Relaxed crystal structures

NiPS3 (C2/m), relaxed in r2SCAN:
{"group": "C2/m", "cell": {"a": 5.832, "b": 10.096, "c": 6.894, "beta": 106.41}, "sites": [["Ni", "4g", 0, 0.3335, 0], ["P", "4i", 0.0555, 0, 0.1635], ["S", "4i", 0.7374, 0, 0.2318], ["S", "8j", 0.2482, 0.1705, 0.2307]]}

Ni(SH)2 (R-3), relaxed in r2SCAN:
{"group": "R-3", "cell": {"a": 10.442, "c": 7.272}, "sites": [["Ni", "9d", 0.5, 0, 0.5], ["S", "18f", 0.2196, 0.2946, 0.1121], ["H", "18f", 0.0853, 0.1983, 0.1842]]}

NiPS (P21/c), relaxed in r2SCAN:
{"group": "P2_1/c", "cell": {"a": 5.452, "b": 5.389, "c": 7.199, "beta": 118.52}, "sites": [["Ni", "4e", 0.7435, 0.1091, 0.2389], ["P", "4e", 0.0747, -0.021, 0.1778], ["S", "4e", 0.4206, 0.2296, 0.3197]]}

NiPS (P41212), relaxed in r2SCAN:
{"group": "P4_12_12", "cell": {"a": 5.459, "c": 12.896}, "sites": [["Ni", "8b", 0.498, 0.987, 0.1245], ["P", "8b", 0.1338, 0.121, 0.0904], ["S", "8b", 0.8728, 0.8614, 0.1417]]}

NiPdP2S2 (P21), relaxed in r2SCAN:
{"group": "P2_1", "cell": {"a": 5.618, "b": 6.451, "c": 5.541, "beta": 89.85}, "sites": [["Ni", "2a", 0.2446, 0.25, 0.653], ["Pd", "2a", 0.7501, 0.2373, 0.1533], ["P", "2a", 0.8818, 0.1699, 0.7691], ["P", "2a", 0.1231, 0.3184, 0.2853], ["S", "2a", 0.6196, 0.3109, 0.5461], ["S", "2a", 0.3559, 0.1829, 0.0278]]}

NiPS (P2/c), relaxed in r2SCAN:
{"group": "P2/c", "cell": {"a": 5.387, "b": 5.458, "c": 12.704, "beta": 89.96}, "sites": [["Ni", "4g", 0.3916, 0.0975, 0.1278], ["Ni", "4g", 0.8927, 0.5976, 0.1223], ["P", "4g", 0.5211, 0.7295, 0.1603], ["P", "4g", 0.0227, 0.9665, 0.0886], ["S", "4g", 0.2713, 0.4713, 0.091], ["S", "4g", 0.7718, 0.221, 0.1585]]}

NiPS (P21), relaxed in r2SCAN:
{"group": "P2_1", "cell": {"a": 5.458, "b": 5.388, "c": 12.86, "beta": 99.07}, "sites": [["Ni", "2a", 0.7526, 0.111, 0.0053], ["Ni", "2a", 0.1537, 0.3933, 0.2522], ["Ni", "2a", 0.6516, 0.8943, 0.2467], ["Ni", "2a", 0.2496, 0.6073, 0.4999], ["P", "2a", 0.1335, 0.9811, 0.0357], ["P", "2a", 0.5336, 0.5231, 0.285], ["P", "2a", 0.2701, 0.0241, 0.213], ["P", "2a", 0.6033, 0.4777, 0.4641], ["S", "2a", 0.6361, 0.7318, 0.0345], ["S", "2a", 0.7665, 0.273, 0.2156], ["S", "2a", 0.0417, 0.7733, 0.2828], ["S", "2a", 0.1146, 0.2279, 0.4669]]}
